Relaxed structures from a DFT study of these cases:
- the reaction OH* + Hacac → acac* + H2O (Hacac = acetylacetone (enol)) on a disordered RuO2 layer on Ru(0001), with 3.8 OH per nm² (a model of ruthenium's native oxide)
- the reaction Hacac → C5H7O2* + H* (by C-H scission; Hacac = acetylacetone (enol)) on a disordered RuO2 layer on Ru(0001), with 3.8 OH per nm² (a model of ruthenium's native oxide)
- the reaction Hacac → acac* + H* (by O-H scission; Hacac = acetylacetone (enol)) on a disordered RuO2 layer on Ru(0001), with 3.8 OH per nm² (a model of ruthenium's native oxide)
- acetylacetone (enol) adsorbed on a disordered RuO2 layer on Ru(0001), with 3.8 OH per nm² (a model of ruthenium's native oxide)

They can include metastable forms and reference structures, such as a clean host or a free molecule. Learned potentials proposed many of the starting structures, and made any amorphous part.

A slab (C5H14O37Ru91, net moment 4.1 μB), relaxed in r2SCAN+rVV10 with the first 25 atoms held:
147
Lattice="13.485 0 0 -6.7425 11.6784 0 0 0 30" pbc="T T F"
Ru 1.348 0.779 6
Ru 4.045 0.779 6
Ru 6.742 0.779 6
Ru 9.44 0.779 6
Ru 12.136 0.779 6
Ru 0 3.114 6
Ru 2.697 3.114 6
Ru 5.394 3.114 6
Ru 8.091 3.114 6
Ru 10.788 3.114 6
Ru -1.348 5.45 6
Ru 1.348 5.45 6
Ru 4.045 5.45 6
Ru 6.742 5.45 6
Ru 9.44 5.45 6
Ru -2.697 7.786 6
Ru 0 7.786 6
Ru 2.697 7.786 6
Ru 5.394 7.786 6
Ru 8.091 7.786 6
Ru -4.045 10.121 6
Ru -1.348 10.121 6
Ru 1.348 10.121 6
Ru 4.045 10.121 6
Ru 6.742 10.121 6
Ru 5.388 1.562 8.029
Ru 1.338 3.9 8.029
Ru 4.041 3.896 8.04
Ru 9.434 3.882 8.011
Ru -2.679 6.223 8.026
Ru -0.024 6.241 8.039
Ru 8.077 6.238 8.049
Ru -4.043 8.549 8.034
Ru -1.344 8.57 8.045
Ru 1.356 8.566 8.035
Ru 6.738 8.557 8.017
Ru -5.377 10.915 8.037
Ru -2.702 10.889 8.039
Ru 0.006 1.542 8.067
Ru 10.78 1.54 8.071
Ru 2.668 1.566 8.071
Ru 8.102 1.551 8.068
Ru -1.359 3.9 8.058
Ru 6.746 3.881 8.062
Ru 2.726 6.232 8.053
Ru 5.404 6.214 8.076
Ru 4.076 8.587 8.078
Ru -0.001 10.889 8.057
Ru 2.71 10.883 8.102
Ru 5.387 10.914 8.071
Ru 9.439 5.411 10.038
Ru 1.336 5.521 10.035
Ru 6.688 0.749 10.102
Ru 4.039 0.87 10.103
Ru 5.407 3.08 10.116
Ru 8.097 3.064 10.121
Ru 10.733 3.091 10.054
Ru -0.035 3.179 10.075
Ru 2.597 3.158 10.137
Ru 6.772 5.378 10.129
Ru -2.694 7.744 10.077
Ru -0.015 7.794 10.112
Ru 2.768 7.782 10.105
Ru 8.155 7.789 10.111
Ru 1.246 10.022 10.147
Ru -4 10.069 10.1
Ru 6.816 10.242 10.06
Ru 1.31 0.826 10.212
Ru 12.173 0.822 10.173
Ru 9.433 0.858 10.217
Ru -1.31 5.445 10.212
Ru 4.098 5.448 10.163
Ru 5.422 7.694 10.175
Ru -1.303 10.121 10.156
Ru 4.239 10.057 10.286
O 2.591 10.758 11.388
O -0.693 4.225 11.796
O -2.717 9.896 11.818
O 8.963 2.18 11.942
O 6.582 0.539 12.021
O 4.003 1.307 11.984
O 9.506 5.064 11.964
O 1.165 6.025 12.006
O 2.222 3.444 12.103
O 5.621 7.429 12.113
O 8.433 7.703 12.123
O 2.961 7.912 12.081
O 1.293 1.03 12.238
O 11.941 1.184 12.153
O 6.865 4.935 12.196
O 5.049 10.003 12.232
Ru 4.092 3.269 12.317
Ru 6.787 8.967 12.253
Ru -3.927 11.51 12.342
Ru 6.937 2.393 12.427
O 4.139 5.274 12.398
Ru 6.491 11.419 12.36
Ru -2.988 8.039 12.588
Ru -2.176 5.462 12.743
Ru -0.277 7.442 12.659
Ru 1.681 9.34 12.667
Ru -0.808 10.429 12.784
O -5.437 10.295 12.893
Ru 0.815 4.472 13.162
Ru 8.234 5.962 13.166
Ru 2.636 6.401 13.254
Ru 5.784 6.032 13.439
O 5.388 2.747 13.56
O -1.427 8.683 13.554
O 10.982 3.817 13.8
O -0.544 5.812 13.795
O -3.423 6.577 13.794
O 1.27 7.8 13.821
O 0.765 10.54 13.793
Ru 11.878 2.1 13.905
Ru 9.419 2.557 13.917
O -2.437 11.279 13.862
H 4.582 0.515 14.034
O 0.048 2.972 14.021
H 7.759 0.632 14.076
O 7.669 1.605 14.209
O 10.325 0.976 14.285
O 8.275 4.275 14.283
O 12.892 0.321 14.362
O 4.248 6.952 14.436
O 7.158 7.006 14.379
H 5.68 3.743 14.531
O 2.251 4.842 14.61
H 5.476 11.417 14.739
O 5.854 4.571 15.122
H 4.152 6.585 15.323
H 1.775 5.175 15.382
C 8.294 4.3 15.678
H 4.589 2.245 15.811
O 9.116 3.131 15.985
H 10.023 5.522 15.965
C 6.78 4.212 16.146
H 8.485 6.405 16.115
C 8.998 5.468 16.324
H 8.542 2.502 16.504
C 4.892 2.573 16.809
C 6.349 2.89 16.788
H 6.658 4.956 16.944
H 4.293 3.459 17.026
O 7.176 2.162 17.31
H 9.007 5.29 17.402
H 4.703 1.774 17.521

A slab (C5H14O37Ru91, net moment 5 μB), relaxed in r2SCAN+rVV10 with the first 25 atoms held:
147
Lattice="13.485 0 0 -6.7425 11.6784 0 0 0 30" pbc="T T F"
Ru 1.348 0.779 6
Ru 4.045 0.779 6
Ru 6.742 0.779 6
Ru 9.44 0.779 6
Ru 12.136 0.779 6
Ru 0 3.114 6
Ru 2.697 3.114 6
Ru 5.394 3.114 6
Ru 8.091 3.114 6
Ru 10.788 3.114 6
Ru -1.348 5.45 6
Ru 1.348 5.45 6
Ru 4.045 5.45 6
Ru 6.742 5.45 6
Ru 9.44 5.45 6
Ru -2.697 7.786 6
Ru 0 7.786 6
Ru 2.697 7.786 6
Ru 5.394 7.786 6
Ru 8.091 7.786 6
Ru -4.045 10.121 6
Ru -1.348 10.121 6
Ru 1.348 10.121 6
Ru 4.045 10.121 6
Ru 6.742 10.121 6
Ru 5.385 1.561 8.028
Ru 1.336 3.901 8.024
Ru 4.04 3.901 8.038
Ru 9.429 3.88 8.026
Ru -2.676 6.221 8.029
Ru -0.024 6.242 8.041
Ru 2.725 6.235 8.048
Ru -4.042 8.544 8.035
Ru -1.347 8.567 8.045
Ru 1.352 8.568 8.032
Ru 6.743 8.556 8.015
Ru -5.374 10.918 8.033
Ru -2.705 10.89 8.035
Ru 0.009 1.535 8.078
Ru 10.782 1.542 8.081
Ru 2.666 1.559 8.068
Ru 8.101 1.553 8.073
Ru -1.359 3.904 8.059
Ru 6.746 3.878 8.062
Ru 5.406 6.215 8.067
Ru 8.078 6.237 8.05
Ru 4.071 8.596 8.065
Ru -0.002 10.893 8.057
Ru 2.714 10.891 8.108
Ru 5.387 10.917 8.065
Ru 9.434 5.413 10.043
Ru 1.344 5.524 10.029
Ru 6.822 10.247 10.046
Ru 6.677 0.751 10.103
Ru 4.034 0.868 10.106
Ru 5.375 3.086 10.105
Ru 8.107 3.057 10.139
Ru 10.742 3.093 10.065
Ru -0.029 3.184 10.074
Ru 2.613 3.166 10.11
Ru 6.766 5.373 10.133
Ru 4.094 5.458 10.148
Ru -2.691 7.733 10.081
Ru 5.428 7.71 10.137
Ru -0.017 7.801 10.112
Ru 2.771 7.795 10.089
Ru 8.166 7.782 10.119
Ru 1.247 10.027 10.145
Ru -3.987 10.059 10.098
Ru -1.307 10.121 10.147
Ru 12.172 0.839 10.195
Ru 9.428 0.851 10.22
Ru -1.307 5.449 10.238
Ru 1.313 0.825 10.254
Ru 4.248 10.067 10.285
O 2.59 10.763 11.397
O -0.661 4.21 11.787
O -2.737 9.817 11.83
O 6.525 0.534 12.022
O 4 1.318 11.984
O 8.806 2.234 11.989
O 9.475 5.051 11.962
O 1.192 6.039 11.996
O 5.664 7.441 12.048
O 2.266 3.48 12.081
O 8.466 7.663 12.117
O 2.961 7.969 12.059
O 12.083 1.213 12.182
O 6.804 4.904 12.199
Ru 6.84 8.949 12.235
O 5.116 10.018 12.224
O 1.362 1.048 12.278
Ru 6.58 11.406 12.341
Ru -3.885 11.493 12.335
Ru 4.132 3.269 12.351
O 4.145 5.304 12.373
Ru 6.81 2.382 12.506
Ru -2.986 7.957 12.625
Ru -0.284 7.406 12.653
Ru 1.649 9.36 12.662
Ru -2.202 5.362 12.78
Ru -0.848 10.395 12.776
O -5.372 10.265 12.894
Ru 0.856 4.467 13.131
Ru 8.191 5.878 13.198
Ru 2.675 6.461 13.233
Ru 5.746 6.051 13.461
O 5.305 2.717 13.636
O 10.916 3.576 13.621
O -1.426 8.638 13.571
O -0.548 5.754 13.796
O -3.435 6.479 13.827
O 1.269 7.809 13.809
O 0.719 10.537 13.797
Ru 9.182 2.676 13.919
O 0.158 2.984 13.946
O -2.456 11.235 13.875
Ru 12.091 1.975 14.014
H 4.557 0.455 14.127
H 7.707 0.609 14.118
O 10.386 1.218 14.194
O 8.233 4.261 14.174
O 7.555 1.574 14.259
O 7.147 7.041 14.325
O 12.936 0.155 14.392
O 4.255 7.058 14.427
O 2.338 4.854 14.52
H 5.481 11.261 14.709
H 5.694 3.979 14.773
O 5.607 4.919 15.009
H 4.21 6.599 15.28
H 1.958 5.142 15.359
H -0.142 5.189 15.933
O 11.835 2.579 16.078
H 10.339 2.388 16.176
O 9.394 2.779 16.237
H 7.697 4.834 16.269
H 0.599 3.648 16.467
C -1.522 3.753 16.574
C -0.179 4.379 16.673
C 9.551 3.983 16.811
C 10.824 4.457 17.027
C 8.307 4.677 17.167
H -2.535 5.424 17.491
H 8.508 5.632 17.646
H -0.046 4.828 17.658
H 7.715 4.039 17.829

A slab (C5H14O37Ru91, net moment 3.7 μB), relaxed in r2SCAN+rVV10 with the first 25 atoms held:
147
Lattice="13.485 0 0 -6.7425 11.6784 0 0 0 30" pbc="T T F"
Ru 1.348 0.779 6
Ru 4.045 0.779 6
Ru 6.742 0.779 6
Ru 9.44 0.779 6
Ru 12.136 0.779 6
Ru 0 3.114 6
Ru 2.697 3.114 6
Ru 5.394 3.114 6
Ru 8.091 3.114 6
Ru 10.788 3.114 6
Ru -1.348 5.45 6
Ru 1.348 5.45 6
Ru 4.045 5.45 6
Ru 6.742 5.45 6
Ru 9.44 5.45 6
Ru -2.697 7.786 6
Ru 0 7.786 6
Ru 2.697 7.786 6
Ru 5.394 7.786 6
Ru 8.091 7.786 6
Ru -4.045 10.121 6
Ru -1.348 10.121 6
Ru 1.348 10.121 6
Ru 4.045 10.121 6
Ru 6.742 10.121 6
Ru 5.386 1.561 8.03
Ru 1.338 3.898 8.025
Ru 4.035 3.902 8.041
Ru 9.432 3.879 8.013
Ru -2.68 6.226 8.022
Ru -0.018 6.245 8.032
Ru -4.043 8.545 8.04
Ru -1.346 8.57 8.049
Ru 1.355 8.567 8.036
Ru 6.744 8.559 8.017
Ru -5.374 10.916 8.039
Ru -2.701 10.889 8.039
Ru 0.006 1.538 8.069
Ru 8.098 1.548 8.066
Ru 10.782 1.544 8.073
Ru 2.667 1.565 8.073
Ru -1.359 3.895 8.057
Ru 6.745 3.882 8.062
Ru 2.731 6.237 8.052
Ru 5.411 6.209 8.075
Ru 8.073 6.237 8.054
Ru 4.073 8.59 8.068
Ru -0.001 10.894 8.059
Ru 2.714 10.888 8.103
Ru 5.392 10.914 8.069
Ru 9.438 5.419 10.034
Ru 1.345 5.527 10.025
Ru 6.683 0.754 10.113
Ru 4.034 0.871 10.102
Ru 5.383 3.088 10.108
Ru 8.095 3.058 10.114
Ru 10.742 3.093 10.057
Ru -0.03 3.188 10.076
Ru 2.604 3.17 10.137
Ru 6.773 5.361 10.147
Ru -2.688 7.739 10.086
Ru 5.429 7.697 10.148
Ru -0.016 7.798 10.109
Ru 2.776 7.794 10.103
Ru 8.166 7.781 10.125
Ru 1.25 10.03 10.147
Ru -3.992 10.066 10.104
Ru 6.823 10.254 10.063
Ru 1.31 0.83 10.223
Ru 12.166 0.812 10.184
Ru 9.433 0.851 10.201
Ru -1.301 5.439 10.167
Ru 4.102 5.455 10.159
Ru -1.301 10.125 10.155
Ru 4.256 10.053 10.285
O 2.609 10.769 11.387
O -0.595 4.274 11.766
O -2.711 9.89 11.822
O 8.876 2.178 11.949
O 6.576 0.566 12.038
O 3.99 1.309 11.978
O 9.496 5.11 11.951
O 1.191 6.091 11.988
O 2.245 3.473 12.105
O 5.693 7.393 12.05
O 8.455 7.659 12.123
O 2.994 7.97 12.077
O 11.899 1.118 12.208
Ru 6.82 8.928 12.244
O 5.081 9.965 12.236
O 1.298 1.02 12.256
Ru 4.116 3.27 12.347
O 6.877 4.804 12.282
Ru -3.915 11.506 12.345
O 4.159 5.289 12.401
Ru 6.526 11.365 12.38
Ru 6.853 2.463 12.459
Ru -2.995 8.044 12.628
Ru -2.156 5.504 12.699
Ru -0.276 7.497 12.665
Ru 1.691 9.372 12.664
Ru -0.804 10.439 12.788
O -5.399 10.261 12.909
Ru 0.87 4.562 13.154
Ru 8.246 5.868 13.249
Ru 2.663 6.442 13.249
O 10.992 3.68 13.303
Ru 5.788 5.988 13.488
O 5.335 2.74 13.561
O -1.429 8.702 13.592
Ru 12.066 2.106 13.82
Ru 9.312 2.783 13.768
O -0.548 5.839 13.765
O -3.393 6.542 13.813
O 1.299 7.824 13.81
O 0.764 10.551 13.809
O -2.446 11.259 13.867
O 0.119 3.032 14.038
H 4.542 0.478 14.145
H 7.743 0.764 14.117
O 7.648 1.733 14.229
O 8.42 4.283 14.335
O 7.139 7.052 14.322
O 12.907 0.305 14.387
O 4.269 6.966 14.44
O 2.27 4.931 14.585
H 5.493 11.439 14.818
O 10.538 1.913 14.878
H 6.372 4.152 15
O 5.672 4.824 14.991
H 4.2 6.519 15.298
H 1.795 5.285 15.383
H 9.37 5.418 16.167
H 0.613 8.964 16.171
O -1.67 4.787 16.444
H -0.667 4.897 16.379
O 0.635 5.795 16.465
H 2.011 7.909 16.495
C 0.113 6.934 16.64
C -2.136 5.999 16.669
H -3.968 7.093 16.757
C -1.293 7.084 16.75
C 0.987 8.141 16.782
C 9.883 6.075 16.87
H -1.714 8.067 16.907
H 0.975 8.469 17.825
H 9.646 5.723 17.878

A slab (C5H14O37Ru91, net moment 2.2 μB), relaxed in r2SCAN+rVV10 with the first 25 atoms held:
147
Lattice="13.485 0 0 -6.7425 11.6784 0 0 0 30" pbc="T T F"
Ru 1.348 0.779 6
Ru 4.045 0.779 6
Ru 6.742 0.779 6
Ru 9.44 0.779 6
Ru 12.136 0.779 6
Ru 0 3.114 6
Ru 2.697 3.114 6
Ru 5.394 3.114 6
Ru 8.091 3.114 6
Ru 10.788 3.114 6
Ru -1.348 5.45 6
Ru 1.348 5.45 6
Ru 4.045 5.45 6
Ru 6.742 5.45 6
Ru 9.44 5.45 6
Ru -2.697 7.786 6
Ru 0 7.786 6
Ru 2.697 7.786 6
Ru 5.394 7.786 6
Ru 8.091 7.786 6
Ru -4.045 10.121 6
Ru -1.348 10.121 6
Ru 1.348 10.121 6
Ru 4.045 10.121 6
Ru 6.742 10.121 6
Ru 5.386 1.561 8.035
Ru 1.347 3.895 8.028
Ru 9.434 3.884 8.009
Ru -2.678 6.23 8.026
Ru -0.016 6.242 8.033
Ru -4.042 8.53 8.021
Ru 1.354 8.573 8.041
Ru 6.745 8.557 8.012
Ru -5.391 10.917 8.018
Ru -2.69 10.9 8.035
Ru 0.001 1.548 8.062
Ru 8.105 1.549 8.061
Ru 10.786 1.546 8.072
Ru 2.677 1.564 8.08
Ru -1.355 3.898 8.057
Ru 4.042 3.897 8.051
Ru 6.745 3.88 8.06
Ru 2.733 6.235 8.051
Ru 5.411 6.205 8.073
Ru 8.075 6.24 8.056
Ru -1.345 8.575 8.069
Ru 4.074 8.59 8.062
Ru -0.015 10.883 8.081
Ru 2.703 10.886 8.1
Ru 5.386 10.918 8.064
Ru 9.451 5.432 10.034
Ru 1.355 5.52 10.028
Ru -4.062 10.123 10.019
Ru 6.719 0.756 10.108
Ru 4.048 0.85 10.14
Ru 5.412 3.069 10.131
Ru 8.095 3.065 10.099
Ru 10.747 3.101 10.055
Ru -0.024 3.197 10.074
Ru 6.787 5.365 10.148
Ru 5.435 7.695 10.135
Ru -2.682 7.784 10.105
Ru -0.006 7.793 10.122
Ru 2.785 7.784 10.095
Ru 8.185 7.799 10.129
Ru 6.795 10.25 10.063
Ru 1.312 0.809 10.179
Ru 12.168 0.818 10.186
Ru 9.441 0.859 10.192
Ru 2.624 3.158 10.154
Ru -1.296 5.442 10.161
Ru 4.108 5.439 10.16
Ru 1.243 10.024 10.178
Ru -1.352 10.08 10.202
Ru 4.243 10.042 10.27
O 2.641 10.791 11.356
O -0.532 4.279 11.769
O 8.962 2.293 11.937
O 6.77 0.596 12.032
O 9.589 5.194 11.957
O 1.267 6.049 12.005
O 5.705 7.35 12.026
O 4.046 1.138 12.075
O 2.286 3.395 12.126
O 8.53 7.752 12.114
O 3.044 7.889 12.067
O -2.364 10.142 12.062
O 1.227 0.963 12.193
O 11.851 1.115 12.206
Ru 6.804 8.904 12.245
O 5.024 9.903 12.235
Ru -3.992 11.394 12.205
O 6.968 4.806 12.29
Ru 6.933 2.527 12.446
Ru 4.156 3.162 12.375
O 4.231 5.193 12.406
Ru 6.437 11.333 12.391
Ru -2.832 8.203 12.647
Ru -2.076 5.596 12.705
Ru -0.132 7.477 12.688
Ru 1.866 9.305 12.679
Ru -0.533 10.456 12.79
O -5.46 10.268 12.911
Ru 0.917 4.515 13.156
Ru 8.321 5.956 13.233
O 11.102 3.777 13.325
Ru 2.749 6.376 13.266
Ru 5.853 5.97 13.474
O 5.402 2.663 13.591
O -1.217 8.739 13.645
Ru 12.094 2.117 13.814
Ru 9.423 2.913 13.765
O -0.453 5.841 13.8
O -3.314 6.686 13.774
H 8.031 0.844 13.937
O 1.428 7.791 13.871
O 1.113 10.723 13.911
O 0.173 2.99 14.039
O 7.8 1.758 14.216
O 7.157 7.121 14.275
O 12.799 0.271 14.394
H 5.444 0.753 14.368
O 8.523 4.397 14.354
O 4.341 6.929 14.444
O -1.274 11.462 14.532
O 2.353 4.831 14.602
H 5.307 11.459 14.769
O 10.595 2.043 14.921
H 6.586 4.246 15.02
O 5.796 4.81 14.985
H 4.308 6.498 15.311
H 0.568 9.339 15.338
C 0.821 10.406 15.265
H 1.929 5.147 15.41
O 3.144 10.825 15.457
H 7.109 1.298 15.687
C -0.437 11.222 15.758
C 2.119 10.608 16.063
H -1.646 9.509 16.181
O 6.587 0.754 16.329
C -1.297 10.406 16.69
H -2.148 11.011 16.997
C 2.062 10.451 17.549
H -0.73 10.123 17.576
H 1.599 9.497 17.812
H 3.068 10.503 17.958
H 1.442 11.243 17.974

A slab (C5H14O37Ru91, net moment 4.1 μB), relaxed in r2SCAN+rVV10 with the first 25 atoms held:
147
Lattice="13.485 0 0 -6.7425 11.6784 0 0 0 30" pbc="T T F"
Ru 1.348 0.779 6
Ru 4.045 0.779 6
Ru 6.742 0.779 6
Ru 9.44 0.779 6
Ru 12.136 0.779 6
Ru 0 3.114 6
Ru 2.697 3.114 6
Ru 5.394 3.114 6
Ru 8.091 3.114 6
Ru 10.788 3.114 6
Ru -1.348 5.45 6
Ru 1.348 5.45 6
Ru 4.045 5.45 6
Ru 6.742 5.45 6
Ru 9.44 5.45 6
Ru -2.697 7.786 6
Ru 0 7.786 6
Ru 2.697 7.786 6
Ru 5.394 7.786 6
Ru 8.091 7.786 6
Ru -4.045 10.121 6
Ru -1.348 10.121 6
Ru 1.348 10.121 6
Ru 4.045 10.121 6
Ru 6.742 10.121 6
Ru 5.385 1.561 8.028
Ru 1.338 3.899 8.025
Ru 4.034 3.902 8.039
Ru 9.432 3.88 8.012
Ru -2.68 6.226 8.02
Ru -0.018 6.243 8.032
Ru -4.045 8.543 8.044
Ru -1.349 8.566 8.046
Ru 1.358 8.572 8.048
Ru 6.743 8.557 8.019
Ru -5.374 10.918 8.033
Ru -2.702 10.891 8.033
Ru 0.007 1.539 8.068
Ru 8.1 1.547 8.062
Ru 10.781 1.545 8.072
Ru 2.666 1.567 8.072
Ru -1.36 3.897 8.057
Ru 6.744 3.883 8.06
Ru 2.731 6.24 8.055
Ru 5.411 6.21 8.078
Ru 8.073 6.24 8.055
Ru 4.073 8.588 8.071
Ru 0.007 10.889 8.065
Ru 2.711 10.886 8.102
Ru 5.393 10.914 8.062
Ru 9.439 5.422 10.03
Ru 1.346 5.531 10.027
Ru 6.684 0.753 10.103
Ru 4.034 0.869 10.097
Ru 5.39 3.088 10.105
Ru 8.092 3.057 10.108
Ru 10.74 3.094 10.056
Ru -0.032 3.191 10.074
Ru 2.601 3.17 10.137
Ru 6.774 5.357 10.147
Ru -2.693 7.734 10.089
Ru -0.016 7.798 10.11
Ru 2.78 7.794 10.114
Ru 8.167 7.782 10.14
Ru -3.981 10.062 10.102
Ru -1.305 10.134 10.138
Ru 6.827 10.257 10.052
Ru 1.308 0.838 10.235
Ru 9.433 0.847 10.199
Ru 12.165 0.813 10.175
Ru -1.304 5.444 10.168
Ru 4.104 5.456 10.162
Ru 5.43 7.693 10.156
Ru 1.247 10.018 10.19
Ru 4.255 10.059 10.273
O 2.616 10.776 11.397
O -0.594 4.286 11.771
O -2.767 9.865 11.825
O 8.878 2.171 11.94
O 9.513 5.117 11.943
O 6.573 0.569 12.016
O 3.987 1.318 11.97
O 1.189 6.111 11.99
O 2.238 3.49 12.102
O 5.705 7.391 12.068
O 8.44 7.639 12.144
O 2.988 7.972 12.088
O 11.91 1.129 12.194
Ru 6.831 8.931 12.234
O 5.096 9.984 12.174
O 1.307 1.052 12.262
Ru 4.108 3.282 12.337
O 6.886 4.786 12.276
Ru -3.916 11.516 12.336
Ru 6.851 2.465 12.446
O 4.155 5.297 12.399
Ru 6.549 11.386 12.357
Ru -3.015 8.024 12.636
Ru -2.146 5.511 12.712
Ru -0.275 7.52 12.664
Ru -0.848 10.42 12.736
Ru 1.725 9.416 12.784
O -5.388 10.274 12.903
Ru 0.857 4.571 13.147
O 10.984 3.691 13.312
Ru 8.259 5.831 13.261
Ru 2.658 6.45 13.253
O 5.327 2.728 13.544
Ru 5.798 5.954 13.492
O -1.449 8.705 13.589
Ru 12.076 2.124 13.801
Ru 9.313 2.76 13.764
O -0.541 5.851 13.788
O -3.395 6.525 13.833
O 1.268 7.831 13.845
O 0.666 10.611 13.805
O -2.432 11.273 13.85
O 0.121 3.052 14.049
H 4.582 0.497 14.084
H 7.718 0.741 14.071
O 7.646 1.711 14.215
H 4.763 9.4 14.155
O 8.421 4.252 14.344
O 12.954 0.362 14.378
O 7.171 6.95 14.383
O 3.225 9.726 14.372
O 4.268 6.88 14.481
O 2.261 4.912 14.606
O 5.674 9.29 14.578
H 5.524 11.51 14.795
O 10.556 1.906 14.875
H 6.369 4.108 15.002
O 5.662 4.771 14.989
H 4.194 6.336 15.28
H 1.804 5.243 15.392
C 3.114 9.671 15.644
H 1.056 9.171 15.834
C 5.525 9.293 15.883
H 1.438 10.838 16.203
C 1.794 9.811 16.318
H 7.511 9.828 16.323
H 7.175 8.108 16.395
C 4.276 9.494 16.436
C 6.77 9.092 16.648
H 1.872 9.575 17.377
H 4.179 9.497 17.511
H 6.603 9.175 17.719

A slab (C5H14O37Ru91, net moment 3.8 μB), relaxed in r2SCAN+rVV10 with the first 25 atoms held:
147
Lattice="13.485 0 0 -6.7425 11.6784 0 0 0 30" pbc="T T F"
Ru 1.348 0.779 6
Ru 4.045 0.779 6
Ru 6.742 0.779 6
Ru 9.44 0.779 6
Ru 12.136 0.779 6
Ru 0 3.114 6
Ru 2.697 3.114 6
Ru 5.394 3.114 6
Ru 8.091 3.114 6
Ru 10.788 3.114 6
Ru -1.348 5.45 6
Ru 1.348 5.45 6
Ru 4.045 5.45 6
Ru 6.742 5.45 6
Ru 9.44 5.45 6
Ru -2.697 7.786 6
Ru 0 7.786 6
Ru 2.697 7.786 6
Ru 5.394 7.786 6
Ru 8.091 7.786 6
Ru -4.045 10.121 6
Ru -1.348 10.121 6
Ru 1.348 10.121 6
Ru 4.045 10.121 6
Ru 6.742 10.121 6
Ru 5.387 1.561 8.03
Ru 1.338 3.898 8.026
Ru 4.036 3.902 8.041
Ru 9.432 3.88 8.014
Ru -2.681 6.225 8.023
Ru -0.019 6.245 8.034
Ru -4.043 8.545 8.04
Ru -1.346 8.57 8.049
Ru 1.354 8.568 8.034
Ru 6.744 8.559 8.017
Ru -5.374 10.916 8.039
Ru -2.701 10.889 8.039
Ru 0.006 1.538 8.069
Ru 8.098 1.548 8.066
Ru 10.782 1.544 8.073
Ru 2.667 1.565 8.073
Ru -1.359 3.896 8.058
Ru 6.745 3.882 8.063
Ru 2.73 6.235 8.051
Ru 5.411 6.208 8.074
Ru 8.074 6.236 8.055
Ru 4.073 8.591 8.066
Ru -0.001 10.894 8.059
Ru 2.714 10.889 8.103
Ru 5.393 10.914 8.069
Ru 9.439 5.42 10.037
Ru 1.345 5.526 10.026
Ru 6.684 0.755 10.113
Ru 4.034 0.872 10.102
Ru 5.385 3.087 10.109
Ru 8.094 3.058 10.114
Ru 10.742 3.093 10.057
Ru -0.031 3.188 10.077
Ru 2.604 3.169 10.136
Ru 6.774 5.36 10.149
Ru -2.687 7.739 10.086
Ru 5.43 7.697 10.142
Ru -0.014 7.799 10.109
Ru 2.774 7.793 10.096
Ru 8.168 7.78 10.126
Ru 1.25 10.03 10.146
Ru -3.994 10.067 10.104
Ru 6.823 10.254 10.064
Ru 1.31 0.829 10.222
Ru 12.166 0.811 10.185
Ru 9.433 0.852 10.202
Ru -1.301 5.441 10.17
Ru 4.102 5.455 10.159
Ru -1.301 10.125 10.157
Ru 4.256 10.051 10.284
O 2.611 10.77 11.384
O -0.603 4.275 11.767
O -2.704 9.893 11.821
O 6.577 0.575 12.039
O 3.99 1.309 11.979
O 8.879 2.192 11.954
O 9.505 5.117 11.956
O 1.194 6.084 11.993
O 5.706 7.384 12.039
O 2.244 3.47 12.103
O 8.462 7.659 12.122
O 2.987 7.966 12.063
O 11.892 1.111 12.208
Ru 6.824 8.923 12.245
O 5.081 9.957 12.238
O 1.296 1.017 12.255
Ru 4.116 3.27 12.346
O 6.885 4.793 12.295
Ru -3.915 11.506 12.344
O 4.163 5.288 12.398
Ru 6.524 11.361 12.379
Ru 6.853 2.476 12.461
Ru -2.99 8.046 12.628
Ru -2.153 5.509 12.712
Ru -0.269 7.489 12.662
Ru 1.692 9.374 12.661
Ru -0.8 10.449 12.789
O -5.399 10.261 12.908
Ru 0.867 4.553 13.151
Ru 2.671 6.446 13.25
O 10.997 3.689 13.327
Ru 8.25 5.87 13.257
Ru 5.792 5.989 13.489
O 5.334 2.745 13.563
O -1.419 8.704 13.588
Ru 12.065 2.1 13.819
Ru 9.313 2.792 13.78
O -0.536 5.837 13.779
O -3.39 6.552 13.821
O 1.304 7.827 13.8
O 0.77 10.56 13.806
O -2.446 11.259 13.869
O 0.12 3.02 14.033
H 4.537 0.478 14.15
H 7.744 0.77 14.101
O 7.648 1.737 14.229
O 8.433 4.296 14.35
O 7.137 7.064 14.315
O 12.904 0.298 14.386
O 4.283 7.039 14.356
O 2.273 4.907 14.58
H 5.488 11.433 14.815
O 10.541 1.916 14.892
H 6.405 4.183 15.006
O 5.676 4.826 14.983
H 4.176 6.9 15.313
H 1.83 5.213 15.398
H 3.506 9.649 15.413
H -1.601 7.547 15.919
H 2.265 10.605 16.259
C 2.957 9.773 16.355
H -1.427 5.854 16.459
H 0.254 9.213 16.5
C 2.25 8.501 16.644
C -1.167 6.888 16.672
C 0.314 7.05 16.736
C 0.887 8.353 16.667
O 1.049 6.025 16.847
O 3.045 7.458 16.832
H 2.393 6.667 16.947
H 3.696 9.981 17.132
H -1.595 7.173 17.639
